Relaxed surfaces of Ba3AgRu2O9 (P63/mmc)

Miller indices refer to the conventional cell with roughly a = 5.9 Å, c = 15.5 Å. A slab's termination, or an adsorbate's site, needn't be the most stable one. Unless it was free, the lattice is the bulk crystal's, which may come from another functional.

A (0001) slab (4 Ag, 12 Ba, 36 O and 8 Ru atoms, net moment 0.6 μB), relaxed in r2SCAN with the first 22 atoms held:
60
Lattice="5.864 0 0 0 10.1567 0 0 0 30.5772" pbc="T T F"
Ru 2.932 1.693 12.98
Ru 0 6.771 12.98
Ba 0 3.386 13.832
Ba 2.932 8.464 13.832
O 1.526 0.881 13.889
O 4.338 0.881 13.889
O 2.932 3.316 13.889
O 1.406 5.96 13.889
O 4.458 5.96 13.889
O 0 8.394 13.889
Ag 0 0 15.289
Ag 2.932 5.078 15.289
Ba 2.932 1.693 16.745
O 0 1.762 16.688
O 1.406 4.197 16.688
O 4.458 4.197 16.688
Ba 0 6.771 16.745
O 2.932 6.841 16.688
O 1.526 9.276 16.688
O 4.338 9.276 16.688
Ru 0 3.386 17.597
Ru 2.932 8.464 17.597
Ag 0 0.046 7.928
O 1.521 0.914 9.29
O 4.343 0.914 9.29
O 2.932 3.352 9.337
O 0 8.419 9.26
O 1.434 6.086 9.351
O 4.43 6.086 9.351
Ba 0 3.352 9.565
Ba 2.932 8.54 9.593
Ru 0 6.761 10.142
Ru 2.932 1.752 10.202
Ba 0 0.012 11.61
O 2.932 0.164 11.609
O 1.6 2.476 11.604
O 4.264 2.476 11.604
Ba 2.932 5.067 11.589
O 0 5.251 11.561
O 1.283 7.549 11.586
O 4.581 7.549 11.586
Ba 0 0.011 18.988
O 1.332 2.602 18.973
O 4.532 2.602 18.973
O 0 4.914 18.969
Ba 2.932 5.066 18.967
O 1.649 7.687 18.991
O 4.215 7.687 18.991
O 2.932 9.984 19.016
Ru 0 3.327 20.376
Ru 2.932 8.474 20.436
Ba 2.932 1.727 21.012
Ba 0 6.695 20.984
O 0 1.727 21.241
O 1.498 9.149 21.226
O 4.366 9.149 21.226
O 1.411 4.164 21.287
O 4.453 4.164 21.287
O 2.932 6.816 21.317
Ag 2.932 5.033 22.649

A (0001) slab (2 Ag, 6 Ba, 18 O and 4 Ru atoms, net moment 0.1 μB), relaxed in r2SCAN with the first 10 atoms held:
30
Lattice="5.864 0 0 -2.932 5.0783 0 0 0 29.1777" pbc="T T F"
Ba 2.932 1.693 12.433
O 0 1.762 12.49
O -1.406 4.197 12.49
O 1.406 4.197 12.49
Ag 0 0 13.889
O 1.526 0.881 15.289
O 4.338 0.881 15.289
O 2.932 3.316 15.289
Ba 0 3.386 15.345
Ru 2.932 1.693 16.198
O 0 1.776 7.937
O -1.394 4.19 7.937
O 1.394 4.19 7.937
Ba 2.932 1.693 8.121
Ru 0 3.386 8.738
Ba 0 0 10.186
O -1.308 2.63 10.189
O 1.308 2.63 10.189
O 0 4.896 10.189
Ru 0 3.386 11.579
Ba 0 0 17.578
O 2.932 0.163 17.579
O 1.607 2.458 17.579
O 4.257 2.458 17.579
Ru 2.932 1.693 18.981
Ba 0 3.386 19.569
O 1.524 0.88 19.897
O 4.34 0.88 19.897
O 2.932 3.319 19.897
Ag 0 0 21.248

A (10-12) slab (6 Ag, 18 Ba, 54 O and 12 Ru atoms, net moment 0.1 μB), relaxed in r2SCAN with the first 38 atoms held:
90
Lattice="5.864 0 0 0 17.9311 0 0 0 29.5027" pbc="T T F"
Ba 0 9.06 12.532
O 2.932 9.146 12.506
O 2.932 15.322 12.514
Ba 2.932 6.257 12.659
Ba 0 15.223 12.659
O 0 6.157 12.804
O 0 12.333 12.811
Ba 2.932 12.419 12.786
O 1.526 17.613 13.232
O 4.338 17.613 13.232
Ru 0 4.156 13.269
O 0 2.488 14.092
Ba 2.932 2.495 14.181
O 1.314 4.869 14.679
O 4.55 4.869 14.679
O 1.406 7.649 14.685
O 4.458 7.649 14.685
Ru 0 12.163 14.664
Ag 0 0.336 14.751
Ru 0 6.44 14.839
Ag 2.932 9.302 14.751
O 1.406 10.954 14.818
O 4.458 10.954 14.818
O 1.314 13.734 14.824
O 4.55 13.734 14.824
Ba 2.932 16.108 15.322
O 0 16.116 15.411
Ru 0 14.447 16.234
O 1.526 0.99 16.27
O 4.338 0.99 16.27
Ba 2.932 6.184 16.717
O 0 6.27 16.691
O 0 12.446 16.699
Ba 0 3.381 16.844
Ba 2.932 12.346 16.844
O 2.932 3.281 16.989
Ba 0 9.543 16.971
O 2.932 9.457 16.996
O 1.464 6.649 8.099
O 4.4 6.649 8.099
O 2.932 15.155 8.605
Ba 0 8.947 8.675
O 2.932 8.931 8.677
Ru 2.932 6.943 9.032
Ba 0 15.402 8.957
O 2.932 5.267 9.956
Ba 0 5.454 10.176
Ag 2.932 3.135 10.418
Ag 0 12.189 10.432
Ru 2.932 15.063 10.416
O 1.646 7.716 10.515
O 4.218 7.716 10.515
O 1.438 10.452 10.538
O 4.426 10.452 10.538
Ru 2.932 9.353 10.621
O 1.462 13.893 10.61
O 4.402 13.893 10.61
O 1.594 16.628 10.629
O 4.27 16.628 10.629
O 2.932 1.174 11.367
Ba 0 1.142 11.547
O 1.345 3.765 12.032
O 4.519 3.765 12.032
Ru 2.932 17.316 12.009
Ru 2.932 1.287 17.494
O 1.345 14.838 17.471
O 4.519 14.838 17.471
Ba 0 17.461 17.956
O 2.932 17.429 18.135
O 1.594 1.975 18.873
O 4.27 1.975 18.873
O 1.462 4.71 18.892
O 4.402 4.71 18.892
Ru 2.932 9.25 18.882
O 1.438 8.151 18.965
O 4.426 8.151 18.965
O 1.646 10.887 18.988
O 4.218 10.887 18.988
Ru 2.932 3.54 19.087
Ag 0 6.414 19.071
Ag 2.932 15.468 19.085
Ba 0 13.149 19.326
O 2.932 13.336 19.546
Ba 0 3.201 20.545
Ru 2.932 11.66 20.47
Ba 0 9.656 20.828
O 2.932 9.673 20.826
O 2.932 3.448 20.898
O 1.464 11.954 21.403
O 4.4 11.954 21.403

A (10-11) slab (6 Ag, 18 Ba, 54 O and 12 Ru atoms, net moment 0.5 μB), relaxed in r2SCAN with the first 35 atoms held:
90
Lattice="5.864 0 0 2.932 15.6255 0 0 0 30.8624" pbc="T T F"
Ba 2.932 14.802 12.703
O 5.864 14.726 12.75
Ag 2.932 5.337 13.03
O 2.932 11.574 13.31
Ba 5.864 11.498 13.357
O 2.932 3.441 14.242
Ba 5.864 3.41 14.157
Ba 2.932 8.831 14.231
O 1.618 0.989 14.314
O 4.246 0.989 14.314
O 1.406 6.374 14.318
O 4.458 6.374 14.318
O 5.864 8.774 14.397
Ru 5.864 15.058 14.581
O 4.458 13.934 15.053
O 7.27 13.934 15.053
Ru 5.864 6.97 15.381
Ag 2.932 12.325 15.431
Ru 2.932 2.053 15.481
O 4.458 10.715 15.81
O 7.27 10.715 15.81
Ru 5.864 9.591 16.282
O 2.932 0.25 16.465
O 1.526 2.649 16.544
O 4.338 2.649 16.544
O 4.55 8.034 16.549
O 7.178 8.034 16.549
Ba 5.864 0.193 16.632
O 5.864 5.583 16.621
Ba 2.932 5.614 16.705
Ba 5.864 13.151 17.505
O 2.932 13.075 17.553
Ag 5.864 3.687 17.833
O 5.864 9.923 18.112
Ba 2.932 9.847 18.16
O 5.864 0.741 7.94
Ba 2.932 1.052 8.228
O 1.344 2.692 9.501
O 4.52 2.692 9.501
O 4.378 8.063 9.587
O 7.349 8.063 9.587
O 2.932 10.466 9.63
Ru 5.864 1.112 9.72
Ba 2.932 5.184 9.705
O 5.864 5.249 9.659
Ba 5.864 10.406 9.672
O 1.472 0.035 10.198
O 4.392 0.035 10.198
Ru 2.932 8.635 10.452
Ag 5.864 13.98 10.487
Ru 5.864 3.705 10.645
O 4.427 12.363 11.097
O 7.301 12.363 11.097
Ru 2.932 11.317 11.432
O 5.864 1.878 11.646
O 2.932 7.161 11.665
O 4.208 9.701 11.702
O 7.52 9.701 11.702
O 1.401 4.273 11.781
O 4.463 4.273 11.781
Ba 2.932 1.838 11.903
Ba 5.864 7.097 11.865
Ba 2.932 1.857 18.964
Ba 5.864 7.165 18.969
O 5.864 1.803 19.145
O 1.534 4.701 19.147
O 4.33 4.701 19.147
O 2.932 7.103 19.213
O 4.249 14.92 19.158
O 7.479 14.92 19.158
Ru 2.932 13.302 19.433
O 4.417 12.244 19.751
O 7.311 12.244 19.751
Ru 2.932 5.353 20.235
Ru 5.864 0.332 20.352
Ag 5.864 10.661 20.383
O 4.401 8.995 20.629
O 7.327 8.995 20.629
Ba 5.864 3.725 21.133
Ru 2.932 7.933 21.159
O 2.932 14.147 21.213
Ba 5.864 14.262 21.185
O 2.932 3.811 21.326
O 1.425 1.002 21.375
O 4.438 1.002 21.375
O 1.594 6.379 21.383
O 4.27 6.379 21.383
Ag 2.932 2.054 22.619
Ba 5.864 7.996 22.627
O 2.932 8.358 22.922
